Relaxed surfaces of Ti2Zr (C2/m)

Miller indices refer to the conventional cell with roughly a = 11.0 Å, b = 3.1 Å, c = 7.1 Å, beta = 103.7°. A slab's termination, or an adsorbate's site, needn't be the most stable one. Unless it was free, the lattice is the bulk crystal's, which may come from another functional.

A (001) slab (8 Ti and 4 Zr atoms), relaxed in r2SCAN:
12
Lattice="3.071 0 0 -1.5355 5.5073 0 0 0 26.7617" pbc="T T F"
Ti 0 2.795 7.636
Zr 1.536 0.302 7.958
Ti 1.536 3.898 9.711
Ti 0 1.55 10.147
Zr 0 5.25 11.958
Ti 1.536 2.681 12.404
Ti 0 1.147 14.357
Zr 0 4.086 14.804
Ti 1.536 2.278 16.615
Ti 1.536 5.437 17.051
Zr 0 3.526 18.804
Ti 1.536 1.033 19.126

A (100) slab (12 Ti and 6 Zr atoms), relaxed in r2SCAN with the first 6 atoms held:
18
Lattice="3.071 0 0 0 7.0699 0 0 0 29.693" pbc="T T F"
Ti 1.536 5.94 12.85
Ti 1.536 1.739 13.432
Ti 0 4.022 14.461
Ti 0 6.892 15.044
Zr 1.536 2.02 16.4
Zr 1.536 5.05 16.843
Ti 0 4.329 7.7
Ti 0 0.433 8.085
Ti 1.536 2.607 9.194
Ti 1.536 5.611 9.591
Zr 0 0.664 11.08
Zr 0 3.777 11.48
Ti 0 0.155 18.196
Ti 0 3.109 18.741
Ti 1.536 5.314 19.926
Ti 1.536 1.216 20.261
Zr 0 3.347 21.695
Zr 0 6.664 22.044

A (310) slab (20 Ti and 10 Zr atoms), relaxed in r2SCAN:
30
Lattice="7.0699 0 0 1.3082 7.0597 0 0 0 24.801" pbc="T T F"
Zr 6.422 6.224 7.543
Ti 3.124 1.671 7.687
Ti 1.216 3.821 7.802
Ti 7.289 1.298 8.043
Zr 3.449 5.854 7.957
Ti 5.38 3.543 8.183
Ti 3.066 3.599 9.844
Ti 1.16 5.755 9.803
Zr 5.066 1.075 9.909
Zr 1.974 0.824 10.242
Ti 7.219 3.167 10.252
Ti 5.337 5.418 10.263
Zr 5.057 3.178 12.22
Ti 3.073 5.623 12.16
Ti 6.876 0.795 12.344
Ti 7.264 5.217 12.457
Ti 3.996 0.389 12.641
Zr 2.013 2.833 12.581
Ti 1.733 0.594 14.538
Ti 6.921 2.845 14.55
Zr 5.096 5.188 14.559
Zr 2.004 4.936 14.892
Ti 5.91 0.257 14.998
Ti 4.004 2.412 14.957
Ti 1.69 2.468 16.618
Zr 3.621 0.158 16.844
Ti 6.851 4.714 16.758
Ti 5.854 2.19 16.999
Ti 3.946 4.341 17.115
Zr 1.956 6.847 17.258

A (11-2) slab (20 Ti and 10 Zr atoms), relaxed in r2SCAN:
30
Lattice="5.7174 0 0 2.4501 8.7768 0 0 0 24.6689" pbc="T T F"
Zr 5.012 2.491 7.499
Ti 5.946 5.519 7.748
Ti 6.589 8.4 7.664
Zr 3.024 6.324 7.835
Ti 1.405 0.536 8.018
Ti 2.07 3.323 8.118
Ti 3.384 1.371 9.764
Ti 5.14 7.325 9.756
Zr 4.329 4.331 9.862
Ti 0.646 2.231 10.16
Ti 7.149 5.18 10.226
Zr 2.281 8.132 10.15
Ti 2.547 3.254 12.064
Ti 1.912 0.408 12.173
Zr 3.398 6.13 12.222
Zr 4.738 1.239 12.447
Ti 6.224 6.96 12.496
Ti 5.588 4.114 12.604
Ti 0.986 2.189 14.443
Ti 1.772 5.137 14.509
Zr 2.587 8.013 14.519
Zr 3.807 3.037 14.806
Ti 2.996 0.043 14.912
Ti 4.752 5.998 14.905
Ti 6.066 4.045 16.551
Ti 6.73 6.833 16.651
Zr 5.111 1.044 16.834
Ti 2.19 1.849 16.921
Ti 3.997 7.745 17.005
Zr 3.124 4.877 17.17

A (401) slab (20 Ti and 10 Zr atoms), relaxed in r2SCAN:
30
Lattice="3.071 0 0 -1.5355 16.3481 0 0 0 24.8265" pbc="T T F"
Zr 0 1.891 7.539
Ti 0 12.653 7.687
Ti 1.536 7.228 7.775
Zr 1.536 15.136 8.004
Ti 0 9.546 8.112
Ti 1.536 4.318 8.224
Ti 1.536 0.661 9.842
Ti 0 6.031 9.825
Zr 1.536 11.498 9.834
Ti 0 3.11 10.221
Ti 0 14.036 10.258
Zr 1.536 8.487 10.52
Ti 1.536 15.662 11.996
Zr 1.536 4.865 12.162
Ti 0 10.253 12.39
Ti 1.536 12.776 12.437
Zr 1.536 1.815 12.664
Ti 0 7.367 12.83
Zr 0 14.542 14.307
Ti 0 3.571 14.606
Ti 1.536 8.993 14.569
Ti 0 0.65 15.002
Ti 1.536 6.02 14.984
Zr 0 11.531 14.992
Ti 1.536 2.362 16.603
Ti 1.536 13.483 16.714
Zr 0 7.892 16.822
Ti 1.536 10.376 17.14
Ti 0 15.801 17.052
Zr 0 4.789 17.288
